Relaxed crystal structures

AlTi2O5 (C2/m), relaxed in r2SCAN:
{"group": "C2/m", "cell": {"a": 9.562, "b": 3.689, "c": 9.848, "beta": 91.37}, "sites": [["Ti", "4i", 0.1949, 0, 0.2376], ["Ti", "4i", 0.1297, 0, 0.5595], ["Al", "4i", 0.1385, 0, 0.9442], ["O", "4i", 0.7708, 0, 0.2375], ["O", "4i", 0.0478, 0, 0.1138], ["O", "4i", 0.0532, 0, 0.3741], ["O", "4i", 0.314, 0, 0.0632], ["O", "4i", 0.3154, 0, 0.4282]]}

AlTi2O5 (C2/m), no spin, relaxed in r2SCAN:
{"group": "C2/m", "cell": {"a": 9.534, "b": 3.659, "c": 9.921, "beta": 91.58}, "sites": [["Ti", "4i", 0.1929, 0, 0.2397], ["Ti", "4i", 0.1262, 0, 0.5496], ["Al", "4i", 0.1385, 0, 0.9438], ["O", "4i", 0.767, 0, 0.2383], ["O", "4i", 0.0496, 0, 0.1115], ["O", "4i", 0.0498, 0, 0.3644], ["O", "4i", 0.3134, 0, 0.065], ["O", "4i", 0.3206, 0, 0.431]]}
